Relaxed structures from a DFT study of a free-standing (11-20) film of 6 cation layers cut from α (corundum, R-3c) Al2O3; indexed on a 4.8 × 4.8 × 13.0 Å cell, with 4 HF taken up on each face per 36 Å² cell

They can include metastable forms, forms that only their symmetry keeps from distorting, and reference structures, such as a clean host or a free molecule. Many lattices were held, and may come from another functional. Learned potentials proposed many of the starting structures, and made any amorphous part.

A film (24 Al, 8 F, 8 H and 36 O atoms), relaxed in r2SCAN+rVV10:
76
Lattice="5.1177 0 0 0.7097 6.946 0 0 0 32.6" pbc="T T F"
H 4.161 4.062 7.013
O 4.056 3.128 7.224
H 3.125 3.02 7.498
H 1.09 0.644 8.721
H 4.524 2.908 8.659
F 3.414 0.607 8.825
F 1.967 2.838 8.813
F 5.646 5.198 9.042
F 3.083 5.19 9.58
O 0.848 0.616 9.658
O 4.639 2.84 9.679
Al 4.121 1.032 10.299
Al 1.313 2.46 10.342
Al 4.548 4.552 10.383
Al 1.625 5.851 10.384
O 1.212 4.148 11.122
O 4.973 6.279 11.104
O 2.731 1.743 11.278
O 0.178 1.728 11.778
O 3.771 4.149 12.012
O 2.417 6.273 12.004
Al 1.615 1.034 12.723
Al 3.86 2.436 12.719
Al 4.208 5.926 12.746
Al 1.984 4.5 12.757
O 3.412 0.678 13.461
O 2.063 2.798 13.464
O 0.534 5.213 13.665
O 3.093 5.213 14.195
O 0.852 0.675 14.377
O 4.622 2.8 14.375
Al 4.18 1.034 15.107
Al 1.294 2.442 15.108
Al 4.539 4.5 15.111
Al 1.646 5.923 15.113
O 1.209 4.145 15.838
O 4.976 6.278 15.839
O 2.737 1.737 16.032
O 0.179 1.738 16.562
O 3.768 4.144 16.755
O 2.417 6.277 16.757
Al 1.622 1.034 17.486
Al 3.854 2.442 17.487
Al 1.981 4.498 17.481
Al 4.205 5.922 17.484
O 3.412 0.676 18.22
O 2.064 2.801 18.217
O 0.534 5.209 18.399
O 3.092 5.209 18.929
O 0.854 0.678 19.13
O 4.622 2.799 19.133
Al 4.535 4.497 19.848
Al 1.642 5.922 19.837
Al 4.174 1.041 19.875
Al 1.301 2.442 19.871
O 1.209 4.149 20.59
O 4.973 6.274 20.583
O 2.738 1.748 20.816
O 0.186 1.733 21.316
O 3.771 4.144 21.489
O 2.414 6.275 21.472
Al 2 4.572 22.21
Al 4.196 5.871 22.211
Al 1.603 1.017 22.252
Al 3.913 2.445 22.295
O 3.395 0.637 22.916
O 2.068 2.861 22.936
F 0.543 5.232 23.014
F 3.097 5.224 23.552
F 0.95 0.638 23.782
F 4.621 2.869 23.769
H 3.51 0.57 23.936
H 1.828 2.834 23.874
H 4.909 0.465 25.097
O 3.978 0.356 25.372
H 4.584 6.369 25.587

A film (24 Al, 8 F, 8 H and 36 O atoms), relaxed in r2SCAN+rVV10:
76
Lattice="5.1177 0 0 0.7097 6.946 0 0 0 32.5" pbc="T T F"
H 2.063 0.262 6.998
O 1.32 0.872 7.092
H 1.761 1.701 7.356
H 0.936 0.626 8.568
H 4.382 2.83 8.641
F 2.021 2.877 8.737
F 3.456 0.637 8.756
F 5.638 5.215 8.969
F 3.087 5.215 9.503
O 0.82 0.631 9.59
O 4.61 2.855 9.581
Al 1.331 2.436 10.237
Al 4.14 1.003 10.261
Al 4.547 4.57 10.306
Al 1.626 5.866 10.292
O 1.2 4.135 11.026
O 4.962 6.268 11.048
O 2.728 1.731 11.202
O 5.282 1.741 11.699
O 3.756 4.144 11.927
O 2.401 6.268 11.928
Al 1.601 1.033 12.643
Al 3.845 2.438 12.645
Al 1.963 4.494 12.666
Al 4.189 5.917 12.679
O 3.398 0.674 13.386
O 2.048 2.794 13.383
O 5.638 5.205 13.587
O 3.078 5.205 14.116
O 0.838 0.671 14.297
O 4.608 2.796 14.299
Al 4.166 1.029 15.031
Al 1.281 2.438 15.029
Al 4.525 4.494 15.036
Al 1.632 5.917 15.033
O 1.195 4.139 15.761
O 4.961 6.272 15.761
O 2.722 1.733 15.954
O 5.281 1.733 16.485
O 3.753 4.139 16.679
O 2.402 6.272 16.678
Al 1.606 1.029 17.409
Al 3.839 2.437 17.41
Al 1.965 4.494 17.404
Al 4.19 5.918 17.406
O 3.396 0.671 18.143
O 2.048 2.796 18.141
O 5.636 5.204 18.323
O 3.076 5.205 18.853
O 0.838 0.674 19.053
O 4.606 2.794 19.057
Al 4.157 1.036 19.799
Al 1.285 2.437 19.794
Al 4.519 4.492 19.772
Al 1.626 5.918 19.76
O 1.192 4.144 20.514
O 4.956 6.269 20.506
O 2.721 1.743 20.74
O 5.286 1.728 21.239
O 3.754 4.139 21.414
O 2.397 6.27 21.396
Al 1.983 4.567 22.134
Al 4.178 5.866 22.134
Al 1.586 1.012 22.176
Al 3.896 2.44 22.219
O 3.378 0.632 22.839
O 2.051 2.856 22.861
F 5.643 5.227 22.938
F 3.08 5.219 23.476
F 0.932 0.633 23.706
F 4.603 2.864 23.693
H 1.81 2.829 23.798
H 3.493 0.563 23.859
H 4.891 0.447 25.021
O 3.959 0.34 25.294
H 4.561 6.352 25.502

A film (24 Al, 8 F, 8 H and 36 O atoms), relaxed in r2SCAN+rVV10:
76
Lattice="5.1177 0 0 0.7097 6.946 0 0 0 32.4" pbc="T T F"
H 3.39 3.185 6.976
O 4.14 2.585 7.068
H 3.71 1.752 7.336
H 4.523 2.84 8.542
H 1.079 0.638 8.616
F 3.439 0.589 8.712
F 2.004 2.831 8.73
F 5.648 5.199 8.943
F 3.081 5.199 9.477
O 0.85 0.613 9.556
O 4.639 2.837 9.565
Al 4.129 1.032 10.212
Al 1.32 2.466 10.236
Al 4.542 4.548 10.266
Al 1.622 5.844 10.281
O 1.207 4.146 11.022
O 4.969 6.279 11
O 2.731 1.737 11.177
O 0.177 1.727 11.673
O 3.768 4.146 11.903
O 2.413 6.27 11.902
Al 1.614 1.031 12.62
Al 3.858 2.436 12.618
Al 4.206 5.92 12.641
Al 1.98 4.497 12.655
O 3.411 0.674 13.358
O 2.061 2.794 13.361
O 5.649 5.21 13.563
O 3.09 5.209 14.092
O 0.851 0.672 14.275
O 4.621 2.798 14.273
Al 4.178 1.03 15.006
Al 1.293 2.439 15.006
Al 4.536 4.497 15.009
Al 1.644 5.92 15.012
O 1.207 4.142 15.737
O 4.973 6.275 15.738
O 2.736 1.735 15.931
O 5.294 1.735 16.462
O 3.767 4.141 16.655
O 2.415 6.274 16.656
Al 1.62 1.031 17.387
Al 3.853 2.44 17.387
Al 1.978 4.496 17.381
Al 4.203 5.918 17.384
O 3.409 0.672 18.12
O 2.062 2.798 18.118
O 0.532 5.207 18.301
O 3.091 5.206 18.83
O 0.852 0.676 19.032
O 4.619 2.796 19.034
Al 1.642 5.919 19.738
Al 4.172 1.034 19.775
Al 1.298 2.439 19.773
Al 4.534 4.495 19.752
O 1.209 4.146 20.491
O 4.972 6.27 20.49
O 2.735 1.743 20.719
O 0.181 1.733 21.216
O 3.771 4.137 21.393
O 2.416 6.27 21.371
Al 2 4.572 22.112
Al 4.197 5.867 22.127
Al 1.592 1.004 22.157
Al 3.901 2.438 22.181
O 3.39 0.633 22.828
O 2.063 2.857 22.837
F 0.541 5.217 22.916
F 3.092 5.217 23.45
F 0.907 0.639 23.662
F 4.591 2.88 23.681
H 1.835 2.832 23.777
H 3.506 0.63 23.851
H 4.323 1.715 25.057
O 3.887 0.885 25.326
H 4.633 0.28 25.424
